Relaxed structures from a DFT study of interstitial H at the perfect basal screw dislocation in AlN (P63mc)

They can include metastable forms and reference structures, such as a clean host or a free molecule. Learned potentials proposed many of the starting structures, and made any amorphous part.

The defect in the dipole's cell (Al288HN288, net moment 1 μB), relaxed in r2SCAN:
577
Lattice="16.2484 -14.9327 1.5532 16.1962 14.9327 -1.5536 0 0 12.4276" pbc="T T T"
N 22.728 7.194 -0.687
Al 10.132 7.76 -0.592
Al 20.931 7.773 -0.488
N 20.936 9.669 -0.464
N 20.938 4.725 -0.378
Al 11.943 5.281 -0.38
N 11.929 7.177 -0.434
N 17.328 7.181 -0.366
Al 15.533 7.768 -0.358
N 15.534 9.663 -0.363
Al 11.93 10.246 -0.449
Al 17.328 10.254 -0.359
N 15.541 4.689 -0.273
Al 17.332 5.285 -0.285
N 17.323 12.15 -0.293
Al 15.529 12.738 -0.269
N 11.926 2.19 -0.154
Al 20.929 2.829 -0.238
N 17.322 2.198 -0.098
Al 15.532 2.791 -0.117
N 15.56 -0.295 0.132
Al 17.347 0.299 0.117
N 20.981 -0.276 0.225
Al 11.957 0.289 0.165
N 3.774 2.198 0.179
N 25.531 2.196 0.168
Al 29.06 2.791 0.151
N 17.352 -2.782 0.306
Al 15.56 -2.193 0.275
Al 22.754 0.384 0.34
N 11.964 -2.794 0.359
Al 20.971 -2.186 0.414
N 10.198 -0.308 0.354
Al 10.177 -2.193 0.5
Al 7.443 2.787 0.519
N 10.167 -5.26 0.61
Al 22.761 -4.677 0.644
N 22.754 -2.78 0.632
Al 23.854 2.868 0.627
N 7.44 4.682 0.585
Al 25.486 5.31 0.555
N 26.384 -5.275 0.939
Al 6.536 -4.674 0.921
N 23.696 4.724 0.878
N 9.215 7.168 0.946
Al 23.648 7.759 0.852
N 6.523 -2.775 0.954
Al 9.225 5.269 0.958
Al 26.386 -2.188 1.058
N 20.026 7.182 1.087
Al 12.836 7.765 1.125
N 12.838 9.658 1.11
Al 20.027 10.25 1.109
N 28.176 -2.792 1.195
Al 4.732 -2.201 1.166
N 26.392 -0.296 1.201
N 9.177 2.186 1.241
N 12.849 4.686 1.2
Al 20.03 5.288 1.184
N 14.631 7.177 1.196
Al 18.23 7.769 1.178
N 18.232 9.664 1.185
Al 14.631 10.25 1.191
Al 6.481 0.322 1.299
N 18.24 4.691 1.275
Al 14.639 5.28 1.263
N 14.629 12.145 1.268
Al 18.226 12.737 1.267
N 4.719 -0.304 1.367
N 31.776 -0.297 1.425
Al 28.164 0.291 1.386
N 14.626 2.195 1.45
N 20.036 2.198 1.401
Al 12.839 2.791 1.384
Al 18.233 2.79 1.425
Al 1.118 0.299 1.452
N 14.653 -12.738 1.654
Al 18.242 -12.137 1.69
N 12.873 -0.302 1.734
N 18.256 -0.296 1.696
Al 14.652 0.295 1.666
Al 20.048 0.294 1.735
N 28.145 2.192 1.694
N 18.258 -10.238 1.835
Al 14.668 -9.653 1.838
N 14.66 -2.787 1.843
Al 4.683 2.805 1.775
Al 26.359 2.788 1.849
N 12.875 -10.245 1.889
Al 20.049 -9.643 1.928
N 14.661 -7.757 1.909
Al 18.254 -7.166 1.933
N 18.256 -5.273 1.929
Al 14.661 -4.682 1.917
N 20.042 -2.801 1.949
Al 12.868 -2.197 1.885
Al 18.256 -2.197 1.852
Al 9.222 0.273 1.899
N 6.436 2.174 1.937
N 20.05 -7.75 2.023
Al 12.867 -7.165 1.976
N 12.868 -5.273 1.994
Al 20.052 -4.692 2.004
N 9.256 -7.737 2.143
N 9.238 -2.779 2.097
N 23.683 -0.308 2.083
N 26.377 4.68 2.07
Al 6.506 5.268 2.128
Al 23.669 -7.173 2.246
N 23.675 -5.271 2.223
Al 9.25 -4.679 2.183
Al 23.67 -2.2 2.205
H 22.94 2.052 2.252
N 7.456 -5.269 2.449
N 22.734 7.142 2.428
Al 25.47 -4.685 2.477
Al 7.455 -2.19 2.495
Al 22.748 5.228 2.501
Al 10.132 7.758 2.515
N 25.457 -2.788 2.568
N 10.157 4.681 2.558
Al 20.942 7.758 2.619
N 20.943 9.657 2.642
N 3.822 -2.787 2.72
N 7.501 -0.296 2.706
N 20.941 4.678 2.74
Al 11.943 5.281 2.726
N 11.929 7.176 2.672
N 17.328 7.178 2.738
Al 15.533 7.766 2.747
N 15.534 9.661 2.743
Al 11.931 10.242 2.657
Al 17.328 10.252 2.746
Al 29.083 -2.199 2.775
Al 25.407 0.283 2.77
Al 10.152 2.795 2.782
N 15.539 4.688 2.832
Al 17.331 5.282 2.819
N 17.324 12.148 2.813
Al 15.531 12.737 2.836
N 29.086 -0.303 2.92
N 2.025 -0.297 2.979
Al 3.807 0.307 2.969
Al 30.868 0.293 2.996
N 11.927 2.19 2.951
N 17.318 2.196 3.003
Al 15.529 2.789 2.985
Al 20.813 2.793 2.992
N 17.343 -12.736 3.219
Al 15.555 -12.144 3.225
N 15.556 -0.297 3.238
Al 17.343 0.295 3.224
N 22.452 1.992 3.192
Al 11.957 0.288 3.271
N 3.775 2.198 3.286
Al 29.062 2.788 3.258
N 15.565 -10.246 3.376
Al 17.356 -9.65 3.396
N 17.352 -2.788 3.411
Al 15.559 -2.195 3.382
N 20.883 -0.377 3.356
N 25.383 2.18 3.408
N 20.958 -10.23 3.482
Al 11.972 -9.655 3.473
N 11.958 -7.757 3.533
N 17.354 -7.756 3.477
Al 15.56 -7.167 3.465
N 15.561 -5.272 3.471
Al 17.355 -4.683 3.474
N 11.963 -2.797 3.465
Al 20.924 -2.247 3.526
N 10.198 -0.309 3.459
Al 20.959 -7.169 3.596
N 20.961 -5.27 3.582
Al 11.962 -4.687 3.554
Al 10.176 -2.195 3.607
Al 22.661 0.159 3.56
Al 7.443 2.787 3.626
Al 10.164 -7.165 3.692
N 10.166 -5.269 3.722
N 22.736 -2.783 3.749
N 7.441 4.683 3.692
Al 25.446 5.257 3.68
N 22.753 -7.765 3.774
Al 22.756 -4.683 3.755
N 26.384 -5.278 4.046
Al 6.537 -4.675 4.027
Al 23.645 7.752 3.956
N 6.523 -2.777 4.06
N 23.663 4.65 4.062
Al 9.226 5.269 4.065
N 9.216 7.168 4.053
Al 26.389 -2.2 4.162
N 20.025 7.18 4.19
Al 12.836 7.764 4.232
N 12.839 9.656 4.217
Al 20.028 10.248 4.212
N 28.18 -2.799 4.301
Al 4.733 -2.201 4.272
N 26.404 -0.313 4.306
N 9.178 2.186 4.347
Al 23.679 2.75 4.294
N 12.847 4.686 4.306
Al 20.023 5.29 4.293
N 14.632 7.176 4.302
Al 18.228 7.768 4.282
N 18.232 9.663 4.29
Al 14.632 10.248 4.297
Al 6.481 0.323 4.405
N 18.228 4.695 4.383
Al 14.638 5.28 4.369
N 14.632 12.143 4.374
Al 18.227 12.736 4.373
N 4.721 -0.305 4.473
N 31.778 -0.298 4.53
Al 28.17 0.283 4.488
Al 12.837 2.791 4.49
Al 1.12 0.298 4.558
N 14.624 2.195 4.556
N 19.929 2.181 4.558
Al 18.177 2.795 4.557
N 14.653 -12.74 4.76
Al 18.243 -12.137 4.796
N 12.871 -0.302 4.84
N 18.22 -0.309 4.816
Al 14.65 0.294 4.773
Al 19.998 0.287 4.847
N 28.156 2.186 4.797
N 18.258 -10.239 4.942
Al 14.667 -9.654 4.945
Al 4.684 2.805 4.882
Al 26.387 2.792 4.947
N 12.875 -10.248 4.999
Al 20.049 -9.643 5.035
N 14.66 -7.758 5.016
Al 18.253 -7.167 5.041
N 18.252 -5.275 5.038
Al 14.66 -4.684 5.024
N 14.659 -2.789 4.95
Al 12.867 -2.198 4.992
Al 18.242 -2.204 4.967
Al 9.222 0.273 5.005
N 6.437 2.174 5.044
N 20.049 -7.75 5.132
Al 12.866 -7.168 5.081
N 12.867 -5.276 5.099
Al 20.047 -4.696 5.126
N 20.029 -2.806 5.087
N 9.237 -2.779 5.204
N 23.707 -0.33 5.17
N 26.386 4.681 5.185
Al 6.507 5.268 5.236
N 9.243 -7.77 5.254
N 23.676 -5.272 5.332
Al 9.248 -4.679 5.289
Al 23.676 -2.219 5.326
Al 23.67 -7.175 5.354
N 22.728 7.167 5.538
N 7.456 -5.275 5.552
Al 25.472 -4.69 5.586
Al 7.455 -2.189 5.602
Al 22.725 5.267 5.622
Al 10.133 7.758 5.623
N 25.463 -2.794 5.677
N 10.156 4.681 5.665
Al 20.934 7.765 5.726
N 20.939 9.662 5.749
N 3.822 -2.788 5.825
N 7.501 -0.296 5.812
N 20.93 4.695 5.843
Al 11.943 5.281 5.833
N 11.93 7.176 5.779
N 17.326 7.181 5.845
Al 11.933 10.241 5.764
Al 29.087 -2.201 5.88
Al 25.44 0.267 5.865
N 22.641 2.163 5.926
Al 10.152 2.795 5.889
N 15.534 4.69 5.94
Al 17.325 5.288 5.928
Al 15.531 7.768 5.854
N 15.534 9.662 5.85
Al 17.328 10.252 5.852
N 17.325 12.148 5.919
Al 15.533 12.737 5.942
N 29.094 -0.305 6.024
Al 20.891 2.791 6.035
N 2.027 -0.298 6.085
Al 3.808 0.308 6.075
Al 30.874 0.293 6.1
N 11.926 2.19 6.058
N 17.289 2.195 6.127
Al 15.512 2.792 6.1
N 17.345 -12.737 6.325
Al 15.558 -12.143 6.33
Al 17.326 0.297 6.339
N 15.545 -0.3 6.35
N 20.935 -0.311 6.446
Al 11.957 0.289 6.378
N 3.776 2.198 6.392
Al 29.07 2.792 6.36
N 15.567 -10.245 6.482
Al 17.357 -9.649 6.503
N 17.344 -2.788 6.527
Al 15.553 -2.196 6.492
N 25.391 2.194 6.475
N 20.958 -10.23 6.589
Al 11.973 -9.648 6.578
N 11.957 -7.753 6.64
N 17.354 -7.755 6.586
Al 15.56 -7.166 6.571
N 15.559 -5.272 6.579
Al 17.353 -4.682 6.584
N 11.963 -2.797 6.572
Al 20.95 -2.208 6.633
N 10.198 -0.308 6.566
Al 22.698 0.325 6.577
Al 20.96 -7.171 6.705
N 20.963 -5.275 6.694
Al 11.961 -4.689 6.659
Al 10.176 -2.193 6.712
Al 7.443 2.788 6.734
Al 10.16 -7.169 6.791
N 10.164 -5.271 6.824
N 7.441 4.683 6.799
Al 25.454 5.283 6.782
N 22.754 -7.766 6.882
Al 22.757 -4.685 6.866
N 22.741 -2.789 6.859
Al 6.536 -4.676 7.131
Al 23.646 7.769 7.063
N 26.386 -5.278 7.154
N 6.523 -2.776 7.165
N 23.671 4.699 7.164
Al 9.226 5.269 7.172
N 9.216 7.168 7.161
Al 26.396 -2.199 7.268
Al 23.665 2.802 7.277
N 20.021 7.185 7.297
Al 12.836 7.765 7.34
N 12.84 9.657 7.325
Al 20.026 10.253 7.32
N 28.184 -2.799 7.407
Al 4.732 -2.202 7.378
N 26.419 -0.308 7.404
N 12.846 4.687 7.415
Al 20.017 5.291 7.393
N 14.631 7.178 7.41
Al 18.226 7.771 7.39
N 18.23 9.666 7.398
Al 14.633 10.249 7.405
Al 6.481 0.323 7.512
N 9.178 2.186 7.455
N 18.226 4.697 7.488
Al 14.636 5.282 7.478
N 14.634 12.144 7.481
Al 18.226 12.738 7.481
N 4.72 -0.305 7.58
N 31.783 -0.298 7.635
Al 28.183 0.287 7.591
N 19.973 2.197 7.622
Al 12.832 2.793 7.601
Al 18.201 2.796 7.647
Al 1.123 0.299 7.664
N 14.616 2.195 7.67
N 14.658 -12.739 7.865
Al 18.246 -12.137 7.902
N 12.868 -0.302 7.949
N 18.241 -0.298 7.916
Al 14.646 0.295 7.884
Al 20.022 0.308 7.945
N 28.158 2.191 7.894
N 18.26 -10.238 8.048
Al 4.683 2.805 7.989
Al 26.388 2.806 8.028
N 12.88 -10.245 8.103
Al 14.67 -9.651 8.051
Al 20.05 -9.643 8.143
N 14.66 -7.755 8.123
Al 18.256 -7.163 8.148
N 18.258 -5.268 8.145
Al 14.66 -4.682 8.132
N 14.657 -2.788 8.06
Al 12.865 -2.197 8.099
Al 18.251 -2.196 8.071
Al 9.222 0.273 8.112
N 20.05 -7.75 8.24
Al 12.867 -7.163 8.186
N 12.867 -5.272 8.206
Al 20.054 -4.68 8.23
N 20.043 -2.784 8.187
N 23.722 -0.3 8.24
N 6.436 2.174 8.151
N 9.239 -2.776 8.309
N 26.391 4.692 8.281
Al 6.506 5.269 8.342
N 9.245 -7.752 8.36
N 23.678 -5.272 8.44
Al 9.25 -4.675 8.393
Al 23.678 -2.192 8.419
Al 23.671 -7.173 8.462
N 22.726 7.189 8.642
N 7.457 -5.263 8.659
Al 25.472 -4.684 8.692
Al 7.455 -2.189 8.707
Al 22.725 5.296 8.713
Al 10.132 7.761 8.73
N 25.465 -2.785 8.78
N 10.157 4.681 8.773
Al 20.93 7.774 8.832
N 3.821 -2.785 8.932
N 7.501 -0.296 8.919
N 22.65 2.174 8.885
N 20.934 4.712 8.947
Al 11.943 5.282 8.941
N 11.929 7.177 8.887
N 20.937 9.67 8.856
Al 11.934 10.243 8.871
Al 29.091 -2.2 8.986
Al 25.451 0.277 8.957
Al 10.151 2.795 8.998
N 15.535 4.69 9.047
Al 17.325 5.287 9.034
N 17.325 7.182 8.953
Al 15.53 7.769 8.962
N 15.533 9.663 8.959
Al 17.327 10.254 8.96
N 17.323 12.15 9.027
N 29.103 -0.303 9.126
Al 20.902 2.81 9.111
Al 15.53 12.739 9.051
N 2.025 -0.297 9.194
Al 3.807 0.308 9.183
Al 30.881 0.294 9.205
N 11.925 2.191 9.168
N 17.306 2.198 9.224
Al 15.522 2.792 9.204
N 17.349 -12.737 9.43
Al 15.565 -12.141 9.433
Al 17.34 0.301 9.442
N 15.555 -0.296 9.456
N 20.952 -0.292 9.547
Al 11.956 0.289 9.487
N 3.775 2.198 9.499
Al 29.084 2.798 9.455
N 15.571 -10.243 9.587
Al 17.36 -9.647 9.609
N 17.351 -2.782 9.632
Al 15.558 -2.193 9.598
N 25.41 2.205 9.554
N 20.958 -10.231 9.696
Al 11.98 -9.641 9.681
N 17.356 -7.752 9.692
N 11.96 -7.747 9.745
Al 15.563 -7.163 9.678
N 15.563 -5.269 9.686
Al 17.357 -4.677 9.69
N 11.963 -2.794 9.68
Al 20.961 -2.192 9.737
N 10.198 -0.307 9.674
Al 22.713 0.344 9.655
Al 20.961 -7.165 9.811
N 20.967 -5.266 9.798
Al 11.964 -4.684 9.766
Al 10.176 -2.192 9.82
Al 7.442 2.787 9.84
Al 10.165 -7.155 9.895
N 10.166 -5.261 9.93
N 7.441 4.682 9.906
Al 25.463 5.304 9.875
N 22.754 -7.765 9.988
Al 22.762 -4.672 9.97
N 22.751 -2.771 9.959
Al 6.535 -4.67 10.238
Al 23.677 2.834 10.229
N 23.679 4.72 10.236
Al 23.648 7.781 10.167
N 26.387 -5.274 10.26
N 6.522 -2.772 10.272
Al 9.226 5.27 10.279
N 9.216 7.168 10.267
Al 26.4 -2.195 10.371
N 20.02 7.191 10.404
Al 12.836 7.766 10.448
N 12.838 9.659 10.433
Al 20.025 10.254 10.428
N 28.187 -2.796 10.513
Al 4.731 -2.2 10.486
N 26.433 -0.304 10.495
N 12.848 4.687 10.522
Al 20.017 5.299 10.498
N 14.631 7.178 10.518
Al 18.225 7.773 10.497
N 18.229 9.667 10.505
Al 14.631 10.251 10.513
Al 6.481 0.322 10.62
N 9.176 2.186 10.563
N 18.229 4.699 10.594
Al 14.639 5.281 10.586
N 14.629 12.147 10.589
Al 18.225 12.738 10.588
N 4.719 -0.303 10.688
N 31.777 -0.296 10.746
Al 28.195 0.292 10.69
N 19.985 2.208 10.711
Al 12.838 2.792 10.707
Al 18.211 2.8 10.746
Al 1.119 0.299 10.773
N 14.625 2.196 10.776
N 14.668 -12.738 10.966
Al 18.244 -12.137 11.01
N 18.256 -0.293 11.021
Al 14.651 0.296 10.99
Al 20.039 0.32 11.049
N 28.188 2.194 10.984
N 12.872 -0.301 11.056
Al 4.682 2.805 11.096
Al 26.433 2.822 11.088
N 12.885 -10.239 11.204
N 18.259 -10.238 11.155
Al 14.674 -9.648 11.156
Al 20.05 -9.642 11.249
N 14.663 -7.753 11.229
Al 14.662 -4.68 11.238
N 14.66 -2.786 11.166
Al 12.867 -2.196 11.206
Al 18.258 -2.192 11.176
Al 9.222 0.272 11.221
N 20.05 -7.75 11.344
Al 12.87 -7.16 11.292
Al 18.257 -7.161 11.254
N 12.869 -5.269 11.312
N 18.261 -5.265 11.251
Al 20.058 -4.674 11.335
N 20.052 -2.775 11.29
N 6.435 2.174 11.258
N 9.239 -2.773 11.417
N 23.745 -0.287 11.351
N 26.398 4.707 11.371
Al 6.506 5.268 11.449
N 9.248 -7.736 11.463
N 23.68 -5.27 11.543
Al 9.252 -4.671 11.501
Al 23.684 -2.179 11.526
Al 23.671 -7.171 11.567
N 7.457 -5.254 11.766
Al 25.473 -4.679 11.797
Al 7.455 -2.19 11.816
N 22.668 2.224 11.823
Al 22.728 5.305 11.797
N 25.469 -2.78 11.885
N 10.157 4.681 11.879
N 3.821 -2.783 12.04
N 7.501 -0.296 12.027
Al 25.482 0.286 12.044
Al 29.083 -2.196 12.096
Al 10.152 2.795 12.104
N 29.085 -0.298 12.243
N 2.024 -0.296 12.301
Al 3.807 0.308 12.29
Al 30.869 0.295 12.318
N 17.344 -12.736 12.539
Al 15.557 -12.142 12.545
N 15.567 -10.244 12.696
Al 17.358 -9.648 12.716
N 20.958 -10.23 12.802
Al 11.987 -9.637 12.785
N 17.355 -7.754 12.797
Al 15.562 -7.164 12.785
N 15.562 -5.27 12.792
Al 17.356 -4.678 12.795
N 11.964 -7.744 12.851
Al 20.962 -7.17 12.915
N 20.969 -5.274 12.899
Al 11.965 -4.684 12.874
Al 10.169 -7.152 13.002
N 22.755 -7.766 13.094
